Relaxed structures: Cr5Ge3C

The amount of B in Cr5Ge3C was varied, by putting it in place of one C atom in cells of 54 and 36 atoms. In each cell the atoms and the lattice relaxed.

Cr5Ge3C (P63/mcm), spin-polarized, relaxed in HSE12 (doubtful):
{"group": "P6_3/mcm", "cell": {"a": 7.422, "c": 5.509}, "sites": [["C", "2b", 0, 0, 0], ["Cr", "4d", "1/3", "2/3", 0], ["Cr", "6g", 0, 0.2144, 0.25], ["Ge", "6g", 0, 0.4206, 0.75]]}

B substituting for C in Cr5Ge3C (P63/mcm), 16.7% B, spin-polarized, relaxed in PBEsol:
{"group": "R-3m", "cell": {"a": 12.148, "c": 14.689}, "sites": [["B", "3a", 0, 0, 0], ["C", "3b", 0, 0, 0.5], ["C", "6c", 0, 0, 0.1641], ["C", "6c", 0, 0, 0.3327], ["Cr", "18f", 0, 0.3335, 0], ["Cr", "18g", 0, 0.3329, 0.5], ["Cr", "18h", 0.074, 0.1481, 0.249], ["Cr", "18h", 0.0741, 0.1481, 0.5836], ["Cr", "18h", 0.0768, 0.1536, 0.914], ["Ge", "18h", 0.0636, 0.5318, 0.0834], ["Ge", "18h", 0.0643, 0.5322, 0.4168], ["Ge", "18h", 0.0644, 0.5322, 0.7489]]}

B substituting for C in Cr5Ge3C (P63/mcm), 25% B, spin-polarized, relaxed in PBEsol:
{"group": "P-31m", "cell": {"a": 7.016, "c": 9.787}, "sites": [["B", "1a", 0, 0, 0], ["C", "1b", 0, 0, 0.5], ["C", "2e", 0, 0, 0.2468], ["Cr", "2c", "1/3", "2/3", 0], ["Cr", "2d", "1/3", "2/3", 0.5], ["Cr", "4h", "1/3", "2/3", 0.25], ["Cr", "6k", 0, 0.222, 0.6256], ["Cr", "6k", 0, 0.2304, 0.1295], ["Ge", "6k", 0, 0.4017, 0.8765], ["Ge", "6k", 0, 0.4052, 0.375]]}
